Relaxed crystal structures

CuZnGaSe3 (I-42d), relaxed in r2SCAN+rVV10:
{"group": "I-42d", "cell": {"a": 5.603, "c": 33.345}, "sites": [["Zn", "4a", 0, 0, 0], ["Zn", "4b", 0, 0, 0.5], ["Cu", "8c", 0, 0, 0.1666], ["Ga", "8c", 0, 0, 0.3342], ["Se", "8d", 0.2428, 0.25, 0.125], ["Se", "16e", 0.7514, 0.2496, 0.0427]]}
